Relaxed structures: amorphous Fe43Ni35P22

A learned potential made each cell by melting and quenching, and DFT then relaxed it at 0 K.

A cell of the glass, with its volume free (Fe43Ni35P22), relaxed in r2SCAN:
100
Lattice="10.4615 0 0 0 10.4615 0 0 0 10.4615" pbc="T T T"
P 4.979 8.778 0.003
Fe 6.6 10.315 0.05
Ni 2.768 9.446 0.107
Ni 10.039 1.636 0.345
P 2.011 7.329 0.509
Ni 3.015 1.626 0.835
P 5.329 1.907 0.86
Ni 8.465 5.777 0.952
Fe 8.83 9.917 1.033
P 2.605 3.827 1.265
Fe 6.31 3.963 1.4
P 6.184 6.212 1.364
Fe 3.941 5.641 1.477
Ni 7.44 1.622 1.624
Fe 0.813 5.221 1.722
Fe 4.721 10.364 1.713
Fe 0.975 10.415 1.781
Fe 10.344 7.701 1.976
Fe 7.74 7.911 2.108
Fe 1.021 2.573 2.3
Fe 8.949 3.511 2.339
Fe 4.948 7.975 2.286
P 2.895 9.388 2.402
P 9.615 1.232 2.483
Ni 4.302 3.036 2.484
Ni 2.398 7.228 2.608
Ni 6.794 9.929 2.832
P 9.572 5.601 3.102
Ni 7.352 5.553 3.186
Ni 2.873 1.025 3.269
Ni 9.604 9.634 3.38
Ni 2.561 4.651 3.482
Fe 5.013 5.335 3.538
Fe 6.671 3.139 3.574
Fe 5.267 1.196 3.985
Fe 8.083 1.186 4.13
Fe 1.529 9.209 4.12
Fe 0.169 3.898 4.235
Ni 0.83 6.446 4.333
Ni 8.776 7.216 4.267
Ni 0.447 1.086 4.382
Ni 6.249 7.735 4.354
Fe 4.283 9.427 4.355
P 2.01 2.645 4.591
P 7.947 9.175 4.601
Fe 3.519 7.111 4.686
Ni 4.032 3.081 4.982
Fe 8.398 4.115 4.965
P 7.263 6.057 5.528
Fe 10.286 8.452 5.558
Fe 6.314 10.187 5.634
Ni 2.807 0.796 5.704
Ni 6.06 4.18 5.728
P 4.16 5.184 5.674
P 7.04 2.197 5.791
Fe 1.848 4.671 5.942
Ni 9.316 2.044 6.104
P 0.756 0.026 6.31
Ni 9.413 6.06 6.361
Fe 2.501 8.676 6.357
Fe 8.897 10.16 6.444
Fe 5.074 7.905 6.501
P 10.079 4 6.588
P 1.147 6.858 6.554
Fe 7.72 8.03 6.786
Ni 5.219 1.723 6.873
Ni 1.188 2.34 6.861
P 4.268 10.207 6.891
Ni 6.131 6.01 7.467
Fe 3.298 6.169 7.479
Fe 7.627 3.867 7.615
Ni 7.652 1.284 7.714
Fe 4.804 4.061 7.888
Ni 9.957 7.914 7.97
Ni 6.146 9.881 8.013
P 2.459 4.069 8.14
Ni 0.585 5.325 8.15
Fe 2.148 10.299 8.116
Ni 3.231 2.104 8.244
Fe 10.207 0.632 8.365
Ni 4.035 8.636 8.482
Fe 9.696 2.961 8.557
Fe 1.851 7.731 8.723
Fe 8.465 5.986 8.776
Ni 8.392 9.547 8.888
Fe 6.609 7.781 9.047
Ni 6.162 2.416 9.317
Fe 4.453 0.534 9.418
Fe 4.544 6.481 9.601
Fe 6.403 5.004 9.698
P 8.193 1.252 9.777
Fe 1.333 3.133 9.897
P 1.486 0.808 10.002
Ni 2.35 5.404 9.952
Fe 0.275 9.162 10.059
Ni 4.234 3.661 10.214
P 10.037 4.546 10.235
Fe 0.063 6.698 10.186
P 8.673 7.895 10.328
Ni 8.169 3.45 10.359

A cell of the glass, with its volume free (Fe43Ni35P22), relaxed in r2SCAN:
100
Lattice="10.4475 0 0 0 10.4475 0 0 0 10.4475" pbc="T T T"
Fe 9.637 8.969 0.095
Fe 0.484 1.875 0.238
P 7.459 9.337 0.333
P 3.533 5.967 0.362
Ni 2.973 1.379 0.511
Fe 5.894 0.558 0.733
P 0.344 4.265 0.743
Fe 6.259 3.916 0.813
Ni 7.911 7.172 0.781
P 3.625 9.67 0.854
Ni 8.683 4.862 1.213
Fe 10.297 6.674 1.302
Fe 8.232 2.595 1.689
P 10.416 10.348 1.714
Fe 1.6 8.302 1.819
Fe 4.494 2.486 2.028
Ni 4.365 4.951 2.035
Fe 4.154 7.61 2.036
Fe 1.902 3.021 2.119
Ni 8.169 0.189 2.168
Fe 1.957 5.543 2.159
Ni 6.502 8.733 2.206
Fe 2.01 0.456 2.461
Ni 6.377 6.212 2.469
Fe 9.254 8.491 2.63
P 6.269 1.247 2.796
Ni 4.483 10.261 2.864
Ni 10.142 1.656 2.95
Fe 10.396 4.31 3.048
Ni 8.719 6.111 3.252
Fe 6.21 3.714 3.383
Ni 0.52 6.888 3.692
P 3.173 1.889 3.789
P 2.9 8.821 3.841
P 7.42 7.675 3.945
Fe 0.621 9.497 3.931
Fe 7.902 2.018 4.017
Fe 3.435 4.042 4.147
P 5.01 5.654 4.096
Fe 3.004 6.614 4.118
P 8.441 4.142 4.307
Fe 5.193 8.216 4.325
Fe 6.984 9.923 4.311
Ni 1.265 2.693 4.527
Fe 5.266 1.758 4.84
P 1.432 5.012 4.762
Ni 9.274 0.286 4.912
Ni 2.704 0.22 4.978
Ni 6.983 5.639 5.062
Ni 9.259 8.152 5.2
Ni 9.837 5.474 5.492
Ni 9.511 2.675 5.697
Fe 1.257 7.796 5.759
P 7.267 1.027 6.002
Ni 3.539 8.661 6.048
Fe 3.164 2.456 6.213
Fe 7.144 3.315 6.181
Fe 5.028 4.214 6.162
Ni 4.811 6.611 6.155
Ni 6.944 7.907 6.178
P 0.064 9.695 6.377
Ni 5.643 9.986 6.415
Ni 1.003 1.185 6.485
Ni 2.838 5.157 6.487
Ni 0.944 3.781 6.676
P 3.59 0.233 7
P 8.844 6.801 6.98
Fe 8.173 9.749 7.17
Fe 5.31 1.793 7.443
Ni 0.806 6.118 7.546
P 2.919 7.139 7.483
Fe 8.832 4.484 7.582
Fe 6.717 5.937 7.594
Fe 8.046 1.836 7.918
P 10.213 2.376 7.924
Ni 10.029 8.313 8.01
Fe 1.918 9.335 7.969
P 3.766 3.543 8.147
Fe 5.174 8.117 8.099
Ni 10.296 0.294 8.539
Fe 6.216 3.903 8.544
Fe 2.23 1.757 8.637
Fe 4.228 5.667 8.582
Fe 6.485 10.352 8.788
Fe 7.528 7.987 8.854
Ni 0.591 3.951 9.079
Ni 3.981 10.369 9.177
Fe 9.566 6.232 9.341
P 0.877 7.86 9.704
P 6.892 2.062 9.829
Ni 4.747 2.291 9.789
Ni 8.721 3.301 9.814
P 7.593 5.326 9.798
Fe 3.148 7.92 9.754
Ni 1.552 5.875 10.018
Ni 8.606 0.762 10.246
Fe 2.865 3.753 10.339
Fe 1.487 10.068 10.334
Fe 5.692 6.336 10.39
Ni 5.402 8.691 10.443

A cell of the glass, with its volume free (Fe43Ni35P22), relaxed in r2SCAN:
100
Lattice="10.4591 0 0 0 10.4591 0 0 0 10.4591" pbc="T T T"
P 5.03 1.472 0.32
Ni 0.014 8.357 0.38
Fe 5.1 3.751 0.487
Fe 3.195 5.731 0.732
Fe 9.941 3.844 0.864
P 2.077 3.863 0.911
Fe 2.785 8.472 0.911
Ni 7.028 2.116 1.011
Ni 7.621 7.19 0.993
Ni 1.24 0.132 1.144
P 9.776 1.416 1.057
Fe 3.03 1.844 1.217
P 6.794 9.264 1.286
Fe 0.841 6.274 1.395
P 6.457 5.361 1.596
Ni 4.699 10.081 1.632
Fe 9.166 9.784 1.812
Fe 5.022 7.352 1.921
Fe 0.978 2.426 2.302
Fe 8.664 5.345 2.276
P 9.549 7.468 2.453
Ni 6.893 0.41 2.721
Fe 5.017 1.934 2.696
P 2.71 6.813 2.681
Fe 1.074 8.652 2.651
Fe 4.516 4.492 2.78
Fe 6.796 3.563 2.907
Fe 8.948 2.395 3.004
Fe 2 4.76 3.098
Fe 7.621 8.362 3.232
Ni 2.757 0.523 3.314
P 10.321 4.418 3.339
P 2.972 2.771 3.42
Fe 3.567 8.682 3.533
Ni 0.267 0.485 3.569
Ni 6.601 6.044 3.643
P 8.605 0.058 3.915
Ni 4.132 6.262 4.339
P 5.639 7.971 4.253
Ni 8.889 6.575 4.522
Fe 5.129 10.363 4.458
Ni 6.8 1.948 4.646
Ni 1.743 7.123 4.689
Fe 9.957 8.776 4.659
Fe 0.81 2.748 4.762
Fe 8.415 4.122 4.76
P 1.721 9.335 4.751
Fe 4.3 2.131 5.081
Ni 5.749 4.363 5.249
Fe 2.864 4.334 5.278
Fe 7.253 9.456 5.337
Ni 0.413 5.165 5.423
Fe 9.057 1.513 5.506
Ni 4.103 8.07 5.942
Fe 0.814 0.582 6.009
Ni 6.66 6.792 5.996
Fe 3.204 10.366 6.051
P 8.697 7.845 6.384
P 9.909 3.48 6.483
P 4.595 5.77 6.523
P 2.593 2.083 6.588
P 5.972 2.655 6.598
Fe 6.955 0.734 6.949
Fe 8.665 5.567 6.898
Fe 2.394 6.248 6.863
Ni 1.302 8.747 6.971
P 5.3 9.555 7.028
Ni 9.362 9.914 7.031
Ni 4.152 3.605 7.207
Ni 7.961 3.049 7.266
Ni 1.473 3.728 7.439
P 0.349 6.011 7.731
Ni 10.091 1.77 7.818
Ni 7.213 8.791 7.775
Fe 4.413 1.134 7.852
Fe 6.354 4.821 7.991
Ni 5.253 7.265 7.976
Ni 1.846 0.753 8.22
Fe 3.431 9 8.271
Ni 9.751 7.838 8.387
P 8.221 0.408 8.662
Ni 3.652 5.319 8.728
Fe 9.494 4.26 8.783
Fe 7.633 6.707 8.93
Fe 6.231 2.531 9.019
Fe 6.003 0.091 9.308
Fe 1.649 7.229 9.263
Fe 3.296 2.908 9.408
P 1.456 9.458 9.51
Fe 1.251 4.897 9.595
Ni 10.103 0.133 9.677
P 3.9 7.275 9.725
Ni 8.687 2.239 9.778
Fe 0.929 2.34 9.913
Ni 3.365 0.148 10.04
Ni 8.137 9.099 10.002
Fe 5.648 5.91 10.124
Ni 5.69 8.386 10.13
Ni 9.534 6.125 10.27
Ni 7.617 4.401 10.361

A cell of the glass, with its volume free (Fe43Ni35P22), relaxed in r2SCAN:
100
Lattice="10.4649 0 0 0 10.4649 0 0 0 10.4649" pbc="T T T"
Ni 9.037 1.001 0.127
Fe 0.754 5.36 0.137
Ni 8.438 9.064 0.196
P 4.48 1.285 0.303
Ni 7.3 6.91 0.313
Ni 8.604 4.583 0.434
Fe 0.845 10.164 0.405
Fe 4.452 7.717 0.531
Fe 0.039 2.888 0.567
Ni 5.932 10.123 0.738
Fe 2.203 1.677 0.978
Fe 4.495 3.365 1.052
Ni 3.036 5.644 1.063
Ni 1.694 7.674 1.343
Fe 5.475 5.627 1.379
Ni 9.824 6.809 1.439
P 6.872 3.726 1.486
Fe 3.48 9.771 1.518
P 1.888 3.905 1.81
P 10.264 0.907 1.986
Ni 6.152 1.713 2.248
Fe 8.67 2.557 2.233
P 8.229 7.974 2.213
Fe 8.005 10.39 2.301
Fe 10.068 4.618 2.445
Fe 6.002 8.082 2.479
Ni 7.713 5.716 2.627
Ni 10.185 8.987 2.679
Fe 3.724 1.699 2.775
Fe 3.742 7.199 2.932
Ni 1.602 0.174 2.985
Ni 3.604 4.441 3.13
P 5.808 10.202 3.109
Ni 0.897 2.517 3.219
Fe 1.577 5.939 3.212
P 1.784 8.486 3.351
Ni 5.994 3.892 3.455
P 5.589 6.095 3.619
Fe 3.744 9.585 3.924
Fe 9.82 6.692 4.03
Fe 9.599 0.61 4.143
Fe 7.556 1.791 4.205
P 0.122 4.176 4.545
Fe 7.51 7.44 4.493
Ni 8.425 4.057 4.572
P 4.253 3.001 4.713
Ni 5.211 0.973 4.762
P 9.279 8.926 4.837
Ni 2.706 1.279 4.911
Ni 7.258 9.935 5.002
Ni 2.58 7.728 5.209
Fe 5.21 7.992 5.159
Fe 3.752 5.615 5.272
Ni 1.167 9.819 5.32
Fe 2.262 3.723 5.406
Ni 6.486 5.407 5.445
Fe 0.442 1.914 5.678
Ni 1.053 5.79 5.724
Ni 6.161 3.022 5.76
Ni 8.838 6.062 6.24
Ni 10.421 7.89 6.402
Ni 8.476 1.83 6.49
Fe 3.871 9.802 6.524
P 6.401 0.749 6.622
Fe 10.168 3.892 6.749
P 7.877 4.01 6.772
Fe 9.582 10.196 6.766
P 1.937 0.686 6.939
Fe 4.202 1.85 6.908
P 6.862 6.911 6.935
Ni 4.097 7.175 7.115
P 1.883 7.223 7.222
Fe 6.2 8.974 7.286
Fe 5.24 4.795 7.455
Fe 2.776 4.965 7.619
Ni 2.03 2.736 7.696
Fe 6.55 2.599 8.09
Ni 0.186 5.939 8.115
Fe 1.329 9.312 8.087
Fe 8.635 8.037 8.182
Ni 0.133 1.374 8.411
Ni 7.818 5.459 8.43
Fe 7.759 0.332 8.559
Fe 5.318 0.548 8.74
Fe 4.205 8.913 8.809
P 0.402 3.7 8.859
Ni 4.311 2.941 8.991
Ni 8.747 3.016 8.957
Fe 5.586 6.739 8.962
P 9.813 9.925 9.136
Fe 2.799 0.7 9.18
Fe 2.591 6.774 9.331
P 6.496 8.785 9.593
P 4.15 5.073 9.722
Fe 0.335 7.923 9.741
Fe 6.309 4.383 9.845
P 9.215 6.384 9.792
Fe 2.319 3.667 10.016
P 2.445 8.884 10.113
Ni 6.806 1.984 10.389
